Relaxed structures: R-3c Ni3C(10-14) on P63/mmc Mg(0001)

3 cells of Ni3C(10-14) on 11 of Mg(0001), with [3-2-1-1] along [5-4-10]; the film is strained by +2.0% and −0.1% in the plane and −0.7% along its normal. The learned potential PET-MAD placed the film on the substrate, for up to three pairs of terminations. DFT then relaxed up to 6 Å on each side of the interface, with the rest of the substrate held and the rest of the film rigid, and the same atoms of each slab alone.

The interface (30 C, 55 Mg and 90 Ni atoms), relaxed in r2SCAN+rVV10:
175
Lattice="-1.5709 8.1625 0 -10.9962 -2.7208 0 0 0 38.4" pbc="T T F"
Mg -9.425 -1.814 7.534
Mg -10.996 0.907 7.534
Mg -7.854 0.907 7.534
Mg -4.713 0.907 7.534
Mg -1.571 0.907 7.534
Mg -9.425 3.628 7.534
Mg -6.283 3.628 7.534
Mg -3.142 3.628 7.534
Mg -7.854 6.349 7.534
Mg -4.713 6.349 7.534
Mg -1.571 6.349 7.534
Mg -10.995 -0.908 10.15
Mg -7.853 -0.908 10.15
Mg -4.711 -0.908 10.15
Mg -9.424 1.813 10.15
Mg -6.282 1.813 10.15
Mg -3.14 1.813 10.15
Mg -10.995 4.534 10.15
Mg -7.853 4.534 10.15
Mg -4.711 4.534 10.15
Mg -1.57 4.534 10.15
Mg -3.14 7.255 10.15
Mg -9.425 -1.814 12.747
Mg -10.996 0.907 12.747
Mg -7.854 0.907 12.747
Mg -4.713 0.907 12.747
Mg -1.571 0.907 12.747
Mg -9.425 3.628 12.747
Mg -6.283 3.628 12.747
Mg -3.142 3.628 12.747
Mg -7.854 6.349 12.747
Mg -4.713 6.349 12.747
Mg -1.571 6.349 12.747
Mg -4.794 -0.924 15.149
Mg -4.707 4.447 15.138
Mg -3.116 7.314 15.145
Mg -7.821 -0.811 15.284
Mg -9.514 1.804 15.335
Mg -6.341 1.865 15.261
Mg -10.951 4.555 15.332
Mg -10.999 -0.952 15.484
Mg -1.592 4.507 15.55
Mg -3.187 1.783 15.708
Mg -7.907 4.511 15.887
Mg -4.713 6.307 17.257
Mg -8.68 -1.831 17.837
Mg -5.162 0.536 17.847
Mg -1.767 6.618 17.806
Mg -7.967 1.587 17.948
Mg -5.713 3.51 17.952
Mg -10.625 0.144 18.447
Mg -10.065 3.576 18.496
Mg -2.906 3.918 18.463
Mg -2.052 0.572 18.611
Mg -7.39 6.035 18.635
Ni -10.527 -2.433 19.523
Ni -7.493 -0.253 19.545
Ni -11.802 2.021 19.529
Ni -7.788 3.732 19.528
Ni -4.012 1.989 19.646
Ni -4.857 6.179 19.642
Ni -5.189 -0.06 20.329
Ni -9.358 1.791 20.254
Ni -9.462 5.564 20.281
Ni -2.566 6.457 20.29
Ni -1.099 2.135 20.415
Ni -5.262 3.911 20.399
C -8.21 0.587 21.034
Ni -6.793 1.828 20.952
Ni -9.615 -0.664 21.073
Ni -2.709 0.093 21.13
C -2.799 1.982 21.055
Ni -11.056 3.74 21.139
C -6.923 3.717 21.124
Ni -2.847 3.887 21.141
C -1.5 5.21 21.131
C -11.119 5.608 21.08
C -5.639 6.927 21.125
Ni -7.018 5.63 21.198
Ni -7.138 -0.684 21.936
Ni -0.253 0.138 21.909
Ni -11.292 1.226 21.895
Ni -8.627 3.685 21.913
Ni -4.446 1.882 21.977
Ni -4.499 5.696 21.98
Ni -8.774 1.202 22.733
Ni -4.604 -0.612 22.809
Ni -1.99 1.993 22.789
Ni -6.173 3.766 22.82
Ni -10.335 5.622 22.78
Ni -1.98 5.771 22.82
Ni -10.434 -0.681 23.541
C -6.301 -0.63 23.586
C -0.811 0.76 23.566
C -10.462 1.192 23.561
Ni -6.369 1.249 23.58
C -5 2.542 23.602
Ni -10.533 3.072 23.584
Ni -3.631 3.839 23.598
C -9.182 4.365 23.563
Ni -7.821 5.648 23.599
C -3.672 5.729 23.61
Ni -3.728 7.619 23.59
Ni -7.992 -0.671 24.372
Ni -3.864 1.282 24.385
Ni -8.059 3.098 24.375
Ni -1.16 3.862 24.367
Ni -12.231 4.945 24.367
Ni -5.369 5.665 24.384
Ni -5.478 -0.604 25.247
Ni -9.667 1.21 25.247
Ni -1.354 1.358 25.244
Ni -5.543 3.172 25.244
Ni -9.732 4.986 25.244
Ni -2.86 5.745 25.247
Ni -9.894 -1.335 26.045
Ni -2.982 -0.571 26.04
C -8.532 -0.047 26.042
Ni -7.171 1.243 26.04
C -3.032 1.314 26.043
Ni -11.36 3.057 26.04
C -7.221 3.128 26.043
Ni -3.087 3.2 26.045
C -1.725 4.488 26.042
C -11.41 4.942 26.043
Ni -7.276 5.014 26.045
C -5.914 6.302 26.042
Ni -7.391 -1.31 26.818
Ni -11.58 0.504 26.818
Ni -4.725 1.271 26.825
Ni -8.914 3.085 26.825
Ni -4.773 5.038 26.818
Ni -2.107 7.62 26.825
Ni -9.072 0.589 27.705
Ni -2.22 1.35 27.712
Ni -6.409 3.164 27.712
Ni -10.598 4.978 27.712
Ni -2.265 5.124 27.705
Ni -6.454 6.938 27.705
Ni -10.707 -1.344 28.456
C -6.574 -1.274 28.489
C -1.078 0.089 28.491
C -10.763 0.54 28.489
Ni -6.629 0.611 28.459
C -5.267 1.903 28.491
Ni -10.818 2.425 28.459
Ni -3.899 3.191 28.456
C -9.456 3.717 28.491
Ni -8.088 5.004 28.456
C -3.956 5.074 28.489
Ni -4.011 6.96 28.459
Ni -8.236 -1.33 29.325
Ni -4.169 0.649 29.334
Ni -8.358 2.463 29.334
Ni -1.429 3.205 29.325
Ni -5.618 5.019 29.325
Ni -1.55 6.998 29.334
Ni -5.785 -1.233 30.162
Ni -9.975 0.581 30.162
Ni -1.603 0.723 30.152
Ni -5.792 2.537 30.152
Ni -9.981 4.351 30.152
Ni -3.167 5.116 30.162
Ni -10.053 -2.05 30.786
Ni -7.572 0.638 30.773
Ni -11.761 2.452 30.773
Ni -3.246 2.485 30.786
Ni -7.435 4.299 30.786
Ni -4.954 6.986 30.773
C -8.86 -0.656 30.914
C -3.253 0.656 30.922
C -7.442 2.47 30.922
C -2.053 3.879 30.914
C -11.631 4.283 30.922
C -6.242 5.693 30.914

The strained slab of R-3c Ni3C(10-14) alone (30 C and 90 Ni atoms), relaxed in r2SCAN+rVV10:
120
Lattice="-1.5709 8.1625 0 -10.9962 -2.7208 0 0 0 25.6" pbc="T T F"
Ni -10.755 -2.531 7.183
Ni -7.427 -0.222 7.171
Ni -11.615 1.592 7.172
Ni -3.949 2.004 7.183
Ni -8.135 3.818 7.182
Ni -4.81 6.129 7.171
Ni -5.175 0.062 7.894
Ni -9.364 1.878 7.894
Ni -1.073 2.06 7.892
Ni -5.262 3.874 7.892
Ni -9.451 5.687 7.893
Ni -2.558 6.411 7.894
C -8.262 0.597 8.511
C -2.757 1.948 8.507
C -6.945 3.762 8.508
C -1.456 5.132 8.511
C -11.135 5.576 8.507
C -5.644 6.946 8.513
Ni -9.657 -0.669 8.617
Ni -2.651 0.062 8.589
Ni -6.839 1.875 8.588
Ni -11.03 3.689 8.589
Ni -2.85 3.865 8.618
Ni -7.039 5.679 8.618
Ni -7.131 -0.668 9.472
Ni -0.251 0.075 9.477
Ni -11.32 1.145 9.472
Ni -4.44 1.889 9.477
Ni -8.629 3.703 9.477
Ni -4.512 5.68 9.472
Ni -4.594 -0.63 10.277
Ni -8.783 1.184 10.276
Ni -1.976 1.962 10.274
Ni -6.165 3.775 10.274
Ni -10.354 5.59 10.274
Ni -1.976 5.718 10.276
Ni -10.422 -0.714 11.094
C -6.275 -0.638 11.091
C -0.819 0.74 11.088
C -10.464 1.175 11.091
Ni -6.362 1.248 11.105
C -5.008 2.554 11.089
Ni -10.551 3.062 11.105
Ni -3.615 3.821 11.094
C -9.197 4.368 11.088
Ni -7.804 5.635 11.095
C -3.657 5.71 11.091
Ni -3.744 7.597 11.105
Ni -7.976 -0.69 11.884
Ni -3.866 1.284 11.883
Ni -8.055 3.098 11.883
Ni -1.169 3.845 11.884
Ni -12.244 4.912 11.883
Ni -5.358 5.658 11.883
Ni -1.354 1.351 12.75
Ni -5.543 3.165 12.75
Ni -9.732 4.979 12.75
Ni -5.478 -0.61 12.753
Ni -9.667 1.204 12.753
Ni -2.86 5.738 12.753
Ni -2.982 -0.578 13.546
C -8.532 -0.054 13.548
Ni -7.171 1.236 13.546
C -3.032 1.308 13.549
Ni -11.36 3.05 13.546
C -7.221 3.122 13.549
C -1.725 4.481 13.548
C -11.41 4.935 13.549
C -5.914 6.295 13.548
Ni -9.895 -1.342 13.551
Ni -3.087 3.193 13.551
Ni -7.276 5.007 13.551
Ni -7.391 -1.317 14.324
Ni -11.58 0.497 14.324
Ni -4.725 1.264 14.331
Ni -8.914 3.078 14.331
Ni -4.773 5.032 14.324
Ni -2.107 7.613 14.331
Ni -9.072 0.582 15.211
Ni -2.22 1.343 15.218
Ni -6.409 3.157 15.218
Ni -10.598 4.971 15.218
Ni -2.265 5.117 15.211
Ni -6.454 6.931 15.211
Ni -10.707 -1.351 15.962
C -6.574 -1.281 15.995
C -1.078 0.082 15.997
C -10.763 0.533 15.995
Ni -6.629 0.604 15.964
C -5.267 1.896 15.997
Ni -10.818 2.418 15.964
Ni -3.9 3.184 15.962
C -9.456 3.71 15.997
Ni -8.089 4.998 15.962
C -3.956 5.068 15.995
Ni -4.011 6.953 15.964
Ni -8.236 -1.337 16.831
Ni -4.169 0.642 16.84
Ni -8.358 2.456 16.84
Ni -1.429 3.198 16.831
Ni -5.618 5.012 16.831
Ni -1.55 6.991 16.84
Ni -5.786 -1.239 17.668
Ni -9.975 0.575 17.668
Ni -1.603 0.717 17.658
Ni -5.792 2.53 17.658
Ni -9.981 4.344 17.658
Ni -3.167 5.109 17.668
Ni -10.053 -2.057 18.292
Ni -7.572 0.631 18.279
Ni -11.761 2.445 18.279
Ni -3.246 2.478 18.292
Ni -7.435 4.292 18.292
Ni -4.954 6.979 18.279
C -8.86 -0.662 18.42
C -3.253 0.649 18.428
C -7.442 2.463 18.428
C -2.053 3.872 18.42
C -11.631 4.277 18.428
C -6.242 5.686 18.42

The interface (30 C, 55 Mg and 90 Ni atoms), relaxed in r2SCAN+rVV10:
175
Lattice="-1.5709 8.1625 0 -10.9962 -2.7208 0 0 0 36" pbc="T T F"
Mg -9.425 -1.814 6.5
Mg -10.996 0.907 6.5
Mg -7.854 0.907 6.5
Mg -4.713 0.907 6.5
Mg -1.571 0.907 6.5
Mg -9.425 3.628 6.5
Mg -6.283 3.628 6.5
Mg -3.142 3.628 6.5
Mg -7.854 6.349 6.5
Mg -4.713 6.349 6.5
Mg -1.571 6.349 6.5
Mg -10.995 -0.908 9.117
Mg -7.853 -0.908 9.117
Mg -4.711 -0.908 9.117
Mg -9.424 1.813 9.117
Mg -6.282 1.813 9.117
Mg -3.14 1.813 9.117
Mg -10.995 4.534 9.117
Mg -7.853 4.534 9.117
Mg -4.711 4.534 9.117
Mg -1.57 4.534 9.117
Mg -3.14 7.255 9.117
Mg -9.425 -1.814 11.714
Mg -10.996 0.907 11.714
Mg -7.854 0.907 11.714
Mg -4.713 0.907 11.714
Mg -1.571 0.907 11.714
Mg -9.425 3.628 11.714
Mg -6.283 3.628 11.714
Mg -3.142 3.628 11.714
Mg -7.854 6.349 11.714
Mg -4.713 6.349 11.714
Mg -1.571 6.349 11.714
Mg -4.713 -0.985 14.233
Mg -4.682 4.508 14.238
Mg -11.019 4.567 14.224
Mg -3.179 7.299 14.22
Mg -11.077 -0.88 14.276
Mg -7.774 -0.872 14.296
Mg -9.45 1.772 14.299
Mg -6.309 1.81 14.281
Mg -3.184 1.814 14.301
Mg -7.87 4.517 14.407
Mg -1.568 4.579 14.365
Mg -9.355 -1.7 16.647
Mg -4.585 6.201 16.682
Mg -4.799 0.598 16.771
Mg -6.046 3.607 16.846
Mg -9.768 3.655 16.821
Mg -1.629 6.617 16.846
Mg -1.841 0.845 16.939
Mg -10.96 0.69 17.03
Mg -3.025 3.647 16.956
Mg -7.822 1.417 17.057
Mg -7.895 6.191 17.258
Ni -10.893 -2.245 18.61
Ni -8.667 -0.131 18.631
Ni -4.253 2.202 18.591
Ni -8.154 3.844 18.621
Ni -1.507 4.839 18.611
Ni -5.81 6.735 18.699
Ni -6.006 0.301 19.047
Ni -10.004 5.637 18.952
Ni -3.201 6.726 18.994
Ni -9.936 1.991 19.067
C -5.97 2.227 19.131
Ni -1.759 2.303 19.076
C -7.258 -1.078 19.218
C -1.613 0.438 19.212
C -9.915 3.831 19.18
C -4.565 5.479 19.169
C -11.398 0.86 19.262
Ni -5.848 4.12 19.295
Ni -3.319 0.404 19.926
Ni -11.648 3.946 19.909
Ni -3.432 4.187 19.915
Ni -7.567 1.971 20.007
Ni -7.684 5.87 20.012
Ni -10.425 -0.439 20.107
Ni -7.716 -0.433 20.913
Ni -0.921 0.366 20.925
Ni -5.141 2.176 20.873
Ni -9.261 3.963 20.904
Ni -0.917 4.184 20.939
Ni -5.067 5.964 20.921
Ni -5.268 -0.349 21.566
C -3.929 0.963 21.619
Ni -2.569 2.26 21.607
C -2.635 4.136 21.631
C -12.271 4.559 21.596
Ni -10.912 5.843 21.586
C -6.786 5.929 21.65
Ni -2.652 6.018 21.609
C -9.416 -0.445 21.672
Ni -9.474 1.438 21.658
C -8.103 2.722 21.657
Ni -6.753 4.034 21.657
Ni -2.803 -0.299 22.433
Ni -6.976 1.47 22.448
Ni -11.157 3.315 22.433
Ni -4.306 4.059 22.428
Ni -11.108 -0.496 22.473
Ni -8.472 5.864 22.453
Ni -8.604 -0.397 23.332
Ni -4.465 1.567 23.3
Ni -8.65 3.371 23.321
Ni -1.811 4.144 23.317
Ni -5.98 5.965 23.32
Ni -1.844 7.897 23.292
C -7.464 -1.653 24.098
Ni -6.102 -0.363 24.096
C -1.963 -0.292 24.1
Ni -10.291 1.451 24.096
C -6.152 1.522 24.1
Ni -2.019 1.594 24.101
C -0.657 2.882 24.098
C -10.341 3.336 24.1
Ni -6.208 3.408 24.101
C -4.846 4.695 24.098
Ni -10.397 5.221 24.101
Ni -3.484 5.986 24.096
Ni -10.514 -1.093 24.894
Ni -3.645 -0.333 24.896
Ni -7.834 1.481 24.896
Ni -12.023 3.295 24.896
Ni -3.707 3.441 24.894
Ni -7.896 5.255 24.894
Ni -8.017 -1.017 25.763
Ni -1.134 -0.267 25.766
Ni -5.323 1.547 25.766
Ni -9.512 3.361 25.766
Ni -1.21 3.518 25.763
Ni -5.399 5.332 25.763
Ni -5.543 -1.008 26.549
Ni -9.732 0.806 26.549
Ni -2.851 1.585 26.538
Ni -7.04 3.399 26.538
Ni -11.229 5.213 26.538
Ni -2.925 5.341 26.549
C -9.703 -1.073 26.567
C -4.194 0.284 26.57
C -8.383 2.098 26.57
C -2.896 3.462 26.567
C -7.085 5.275 26.567
C -1.576 6.633 26.57
Ni -7.199 0.85 27.298
Ni -0.418 1.648 27.301
Ni -11.388 2.664 27.298
Ni -4.607 3.462 27.301
Ni -8.796 5.276 27.301
Ni -4.58 7.198 27.298
Ni -8.859 -1.084 28.245
Ni -4.787 0.91 28.248
Ni -8.976 2.723 28.248
Ni -2.051 3.451 28.245
Ni -6.24 5.265 28.245
Ni -2.169 7.258 28.248
Ni -6.425 -1.009 28.937
Ni -10.614 0.805 28.937
Ni -2.271 0.915 28.94
Ni -6.46 2.729 28.94
Ni -10.649 4.543 28.94
Ni -3.807 5.34 28.937
C -6.445 0.861 29.072
C -0.936 2.214 29.071
C -10.634 2.675 29.072
C -5.125 4.028 29.071
C -9.314 5.842 29.071
C -3.826 7.21 29.072
Ni -10.744 -1.752 29.534
Ni -3.979 -0.962 29.525
Ni -8.168 0.852 29.525
Ni -3.937 2.783 29.534
Ni -8.126 4.596 29.534
Ni -1.361 5.386 29.525

The strained slab of R-3c Ni3C(10-14) alone (30 C and 90 Ni atoms), relaxed in r2SCAN+rVV10:
120
Lattice="-1.5709 8.1625 0 -10.9962 -2.7208 0 0 0 24" pbc="T T F"
Ni -8.362 0.257 6.548
Ni -1.555 4.792 6.548
Ni -5.744 6.606 6.547
Ni -10.95 -2.337 6.563
Ni -4.142 2.197 6.563
Ni -8.331 4.011 6.563
C -7.183 -0.98 7.016
C -1.665 0.369 7.018
C -11.372 0.833 7.016
C -5.854 2.183 7.019
C -10.043 3.997 7.019
C -4.565 5.368 7.016
Ni -5.848 0.31 7.172
Ni -10.037 2.124 7.172
Ni -1.694 2.234 7.182
Ni -5.883 4.048 7.182
Ni -10.072 5.862 7.182
Ni -3.23 6.659 7.172
Ni -10.248 -0.389 7.858
Ni -3.323 0.331 7.851
Ni -7.512 2.146 7.851
Ni -11.701 3.96 7.851
Ni -3.441 4.145 7.858
Ni -7.629 5.959 7.858
Ni -7.698 -0.439 8.807
Ni -0.928 0.362 8.809
Ni -5.117 2.176 8.809
Ni -9.306 3.99 8.809
Ni -0.891 4.095 8.807
Ni -5.081 5.91 8.807
Ni -9.375 -2.298 9.548
C -9.406 -0.416 9.539
C -3.918 0.946 9.532
Ni -2.568 2.237 9.548
C -8.107 2.76 9.532
Ni -6.757 4.051 9.548
C -2.599 4.119 9.539
C -12.296 4.574 9.532
C -6.788 5.932 9.539
Ni -5.263 -0.355 9.566
Ni -9.452 1.459 9.566
Ni -2.645 5.993 9.565
Ni -11.099 -0.478 10.334
Ni -2.794 -0.323 10.332
Ni -6.984 1.491 10.332
Ni -11.173 3.305 10.332
Ni -4.292 4.056 10.334
Ni -8.481 5.87 10.334
Ni -8.609 -0.403 11.225
Ni -4.464 1.551 11.219
Ni -8.653 3.365 11.219
Ni -1.802 4.131 11.225
Ni -5.991 5.945 11.225
Ni -1.846 7.899 11.219
C -7.468 -1.667 11.995
Ni -6.106 -0.377 11.993
C -1.967 -0.305 11.996
Ni -10.295 1.437 11.993
C -6.156 1.508 11.996
Ni -2.023 1.58 11.998
C -0.66 2.868 11.995
C -10.345 3.322 11.996
Ni -6.212 3.394 11.998
C -4.849 4.682 11.995
Ni -10.401 5.208 11.998
Ni -3.488 5.972 11.993
Ni -10.518 -1.107 12.79
Ni -3.649 -0.347 12.792
Ni -7.838 1.467 12.792
Ni -12.027 3.281 12.792
Ni -3.71 3.428 12.79
Ni -7.899 5.242 12.79
Ni -8.02 -1.031 13.66
Ni -1.138 -0.281 13.663
Ni -5.327 1.533 13.663
Ni -9.516 3.347 13.663
Ni -1.213 3.504 13.66
Ni -5.402 5.318 13.66
Ni -5.547 -1.022 14.446
Ni -9.736 0.792 14.446
Ni -2.855 1.572 14.435
Ni -7.044 3.386 14.435
Ni -11.233 5.2 14.435
Ni -2.929 5.327 14.446
C -9.706 -1.087 14.464
C -4.198 0.27 14.466
C -8.387 2.084 14.466
C -2.899 3.448 14.464
C -7.088 5.262 14.464
C -1.58 6.619 14.466
Ni -7.202 0.836 15.195
Ni -0.422 1.634 15.197
Ni -11.391 2.65 15.195
Ni -4.611 3.448 15.197
Ni -8.8 5.262 15.197
Ni -4.584 7.184 15.195
Ni -8.862 -1.098 16.141
Ni -4.79 0.896 16.145
Ni -8.98 2.71 16.145
Ni -2.055 3.437 16.141
Ni -6.244 5.251 16.141
Ni -2.172 7.244 16.145
Ni -6.429 -1.022 16.834
Ni -10.618 0.791 16.834
Ni -2.275 0.902 16.836
Ni -6.464 2.715 16.836
Ni -10.653 4.529 16.836
Ni -3.811 5.326 16.834
C -6.448 0.848 16.968
C -0.94 2.2 16.967
C -10.637 2.661 16.968
C -5.129 4.014 16.967
C -9.318 5.828 16.967
C -3.83 7.196 16.968
Ni -10.747 -1.766 17.43
Ni -3.982 -0.976 17.422
Ni -8.171 0.838 17.422
Ni -3.94 2.769 17.43
Ni -8.129 4.583 17.43
Ni -1.364 5.373 17.422

The interface (30 C, 55 Mg and 90 Ni atoms), relaxed in r2SCAN+rVV10:
175
Lattice="-1.5709 8.1625 0 -10.9962 -2.7208 0 0 0 38.4" pbc="T T F"
Mg -9.425 -1.814 7.476
Mg -10.996 0.907 7.476
Mg -7.854 0.907 7.476
Mg -4.713 0.907 7.476
Mg -1.571 0.907 7.476
Mg -9.425 3.628 7.476
Mg -6.283 3.628 7.476
Mg -3.142 3.628 7.476
Mg -7.854 6.349 7.476
Mg -4.713 6.349 7.476
Mg -1.571 6.349 7.476
Mg -10.995 -0.908 10.092
Mg -7.853 -0.908 10.092
Mg -4.711 -0.908 10.092
Mg -9.424 1.813 10.092
Mg -6.282 1.813 10.092
Mg -3.14 1.813 10.092
Mg -10.995 4.534 10.092
Mg -7.853 4.534 10.092
Mg -4.711 4.534 10.092
Mg -1.57 4.534 10.092
Mg -3.14 7.255 10.092
Mg -9.425 -1.814 12.689
Mg -10.996 0.907 12.689
Mg -7.854 0.907 12.689
Mg -4.713 0.907 12.689
Mg -1.571 0.907 12.689
Mg -9.425 3.628 12.689
Mg -6.283 3.628 12.689
Mg -3.142 3.628 12.689
Mg -7.854 6.349 12.689
Mg -4.713 6.349 12.689
Mg -1.571 6.349 12.689
Mg -3.092 7.293 15.149
Mg -10.922 -0.855 15.197
Mg -7.794 -0.919 15.22
Mg -9.413 1.742 15.2
Mg -6.284 1.868 15.16
Mg -4.665 4.566 15.225
Mg -3.214 1.84 15.309
Mg -11.039 4.439 15.255
Mg -7.912 4.593 15.273
Mg -4.743 -0.863 15.5
Mg -1.571 4.501 15.908
Mg -1.426 1.162 17.511
Mg -9.385 3.268 17.646
Mg -6.337 3.78 17.639
Mg -4.245 6.322 17.615
Mg -9.267 -2.016 17.687
Mg -7.374 0.857 17.692
Mg -10.544 0.487 18.477
Mg -3.556 3.633 18.565
Mg -7.985 6.076 18.566
Mg -4.209 0.463 18.664
Mg -1.415 6.507 18.658
Ni -8.325 -0.444 19.621
C -1.442 2.237 19.614
Ni -5.788 2.192 19.713
C -5.66 4.018 19.714
C -9.933 5.929 19.737
Ni -5.666 5.858 19.689
C -4.341 7.152 19.691
Ni -1.522 0.34 19.769
C -10.864 2.461 19.75
Ni -9.965 4.134 19.805
C -7.215 1.018 19.89
Ni -1.378 4.095 19.859
Ni -9.093 1.884 20.081
Ni -10.051 -2.276 20.442
Ni -7.392 4.043 20.413
Ni -5.94 -0.253 20.487
Ni -3.078 2.141 20.521
Ni -3.22 5.915 20.459
Ni -3.341 -0.338 21.317
Ni -0.687 2.22 21.339
Ni -11.682 3.294 21.3
Ni -4.781 4.065 21.32
Ni -9.003 5.954 21.336
Ni -7.353 1.509 21.634
C -10.495 -1.667 22.142
Ni -9.125 -0.355 22.104
C -5.003 -0.343 22.12
C -9.161 1.515 22.096
C -7.885 4.676 22.113
Ni -6.499 5.94 22.101
C -2.356 6.013 22.126
Ni -4.984 1.545 22.183
C -3.647 2.846 22.16
Ni -9.256 3.38 22.164
Ni -2.289 4.13 22.163
Ni -2.433 7.891 22.158
Ni -10.831 1.412 22.907
Ni -2.542 1.559 22.936
Ni -6.714 3.459 22.916
Ni -10.931 5.224 22.903
Ni -4.047 5.962 22.924
Ni -6.65 -0.431 22.966
Ni -11.033 -1.041 23.799
Ni -4.171 -0.305 23.793
Ni -8.41 1.515 23.845
Ni -4.227 3.495 23.799
Ni -8.422 5.29 23.787
Ni -1.536 6.061 23.79
Ni -8.59 -1.025 24.59
Ni -1.677 -0.261 24.585
C -7.228 0.263 24.587
Ni -5.866 1.553 24.585
C -1.727 1.624 24.588
C -11.417 2.077 24.587
Ni -10.055 3.367 24.585
C -5.916 3.438 24.588
Ni -1.783 3.51 24.59
C -10.105 5.252 24.588
Ni -5.972 5.323 24.59
C -4.61 6.611 24.587
Ni -6.089 -0.991 25.382
Ni -10.278 0.822 25.382
Ni -3.409 1.583 25.385
Ni -7.598 3.397 25.385
Ni -11.787 5.21 25.385
Ni -3.471 5.357 25.382
Ni -7.78 0.907 26.246
Ni -0.892 1.655 26.248
Ni -11.969 2.721 26.246
Ni -5.081 3.469 26.248
Ni -9.27 5.283 26.248
Ni -5.162 7.256 26.246
C -10.748 -2.336 27.044
Ni -9.395 -1.031 27.03
C -5.289 -0.961 27.046
C -9.478 0.853 27.046
Ni -5.323 0.927 27.04
C -3.941 2.199 27.044
Ni -9.512 2.741 27.04
Ni -2.587 3.503 27.03
C -8.13 4.013 27.044
Ni -6.777 5.317 27.03
C -2.671 5.388 27.046
Ni -2.705 7.275 27.04
Ni -6.972 -0.969 27.855
Ni -11.161 0.845 27.855
Ni -2.782 0.97 27.852
Ni -6.971 2.784 27.852
Ni -11.16 4.598 27.852
Ni -4.354 5.38 27.855
Ni -4.431 -0.935 28.666
Ni -8.62 0.879 28.666
Ni -0.324 1.044 28.658
Ni -4.513 2.858 28.658
Ni -8.702 4.672 28.658
Ni -1.813 5.413 28.666
Ni -6.105 0.888 29.525
Ni -10.294 2.702 29.525
Ni -3.487 7.236 29.525
Ni -8.908 -1.661 29.55
C -7.496 -0.384 29.614
C -2.002 0.983 29.612
C -11.685 1.43 29.614
C -6.191 2.797 29.612
Ni -2.1 2.874 29.55
C -10.38 4.611 29.612
Ni -6.289 4.687 29.55
C -4.878 5.965 29.614
Ni -10.565 0.147 30.224
Ni -3.696 0.889 30.23
Ni -7.885 2.703 30.23
Ni -12.074 4.517 30.23
Ni -3.758 4.682 30.224
Ni -7.947 6.496 30.224
Ni -0.815 0.945 30.949
Ni -5.004 2.759 30.949
Ni -9.194 4.573 30.949
Ni -8.318 0.452 30.962
Ni -1.511 4.986 30.962
Ni -5.7 6.8 30.962

The strained slab of R-3c Ni3C(10-14) alone (30 C and 90 Ni atoms), relaxed in r2SCAN+rVV10:
120
Lattice="-1.5709 8.1625 0 -10.9962 -2.7208 0 0 0 25.6" pbc="T T F"
C -6.851 0.849 7.178
C -1.457 2.255 7.182
C -11.039 2.663 7.178
C -5.646 4.069 7.182
C -9.836 5.883 7.182
C -4.232 7.197 7.178
Ni -8.134 -0.449 7.324
Ni -1.468 0.428 7.312
Ni -5.657 2.242 7.312
Ni -9.846 4.056 7.312
Ni -1.326 4.086 7.324
Ni -5.515 5.899 7.324
Ni -5.749 -0.373 7.947
Ni -9.937 1.442 7.947
Ni -3.13 5.976 7.947
Ni -9.903 -2.342 7.951
Ni -3.096 2.193 7.951
Ni -7.285 4.007 7.951
Ni -3.277 -0.292 8.773
Ni -7.466 1.522 8.774
Ni -0.545 2.273 8.774
Ni -11.655 3.336 8.773
Ni -4.734 4.087 8.774
Ni -8.923 5.901 8.774
C -10.421 -1.69 9.598
Ni -9.063 -0.397 9.619
C -4.942 -0.317 9.602
C -9.131 1.497 9.603
Ni -4.994 1.562 9.63
C -3.614 2.845 9.598
Ni -9.184 3.376 9.629
Ni -2.256 4.138 9.619
C -7.803 4.659 9.598
Ni -6.445 5.952 9.619
C -2.324 6.031 9.603
Ni -2.377 7.91 9.63
Ni -6.63 -0.386 10.392
Ni -10.819 1.428 10.392
Ni -2.488 1.575 10.386
Ni -6.677 3.389 10.386
Ni -10.866 5.203 10.386
Ni -4.012 5.963 10.392
Ni -10.973 -1.063 11.269
Ni -4.117 -0.293 11.271
Ni -8.306 1.521 11.271
Ni -4.166 3.471 11.269
Ni -8.355 5.285 11.269
Ni -1.499 6.056 11.271
Ni -1.62 -0.271 12.05
Ni -5.809 1.543 12.05
Ni -9.998 3.357 12.05
Ni -8.533 -1.035 12.055
C -7.171 0.253 12.052
C -1.671 1.614 12.053
C -11.36 2.067 12.052
C -5.86 3.428 12.053
Ni -1.726 3.499 12.055
C -10.049 5.242 12.053
Ni -5.915 5.313 12.055
C -4.553 6.601 12.052
Ni -6.032 -1.002 12.847
Ni -10.221 0.812 12.847
Ni -3.353 1.573 12.85
Ni -7.542 3.386 12.85
Ni -11.731 5.2 12.85
Ni -3.414 5.347 12.847
Ni -7.724 0.897 13.711
Ni -0.835 1.645 13.713
Ni -11.913 2.711 13.711
Ni -5.024 3.459 13.713
Ni -9.213 5.273 13.713
Ni -5.105 7.246 13.711
C -10.692 -2.346 14.509
Ni -9.338 -1.041 14.495
C -5.232 -0.971 14.511
C -9.421 0.843 14.511
Ni -5.267 0.917 14.505
C -3.885 2.188 14.509
Ni -9.456 2.731 14.505
Ni -2.531 3.493 14.495
C -8.073 4.002 14.509
Ni -6.72 5.307 14.495
C -2.614 5.378 14.511
Ni -2.648 7.265 14.505
Ni -6.915 -0.979 15.32
Ni -11.104 0.835 15.32
Ni -2.725 0.96 15.317
Ni -6.914 2.774 15.317
Ni -11.103 4.588 15.317
Ni -4.297 5.37 15.32
Ni -4.375 -0.945 16.131
Ni -8.564 0.869 16.131
Ni -0.268 1.034 16.123
Ni -4.457 2.848 16.123
Ni -8.646 4.662 16.123
Ni -1.757 5.403 16.131
Ni -8.851 -1.671 17.015
Ni -6.049 0.877 16.99
Ni -10.238 2.691 16.99
Ni -2.044 2.863 17.015
Ni -6.233 4.677 17.015
Ni -3.431 7.226 16.99
C -7.44 -0.394 17.079
C -1.946 0.973 17.077
C -11.629 1.42 17.079
C -6.135 2.787 17.077
C -10.324 4.601 17.077
C -4.822 5.954 17.079
Ni -10.509 0.137 17.689
Ni -3.64 0.879 17.695
Ni -7.829 2.693 17.695
Ni -12.018 4.507 17.695
Ni -3.701 4.672 17.689
Ni -7.89 6.486 17.689
Ni -8.261 0.442 18.427
Ni -0.759 0.935 18.414
Ni -4.948 2.749 18.414
Ni -9.137 4.563 18.414
Ni -1.454 4.976 18.427
Ni -5.643 6.79 18.427
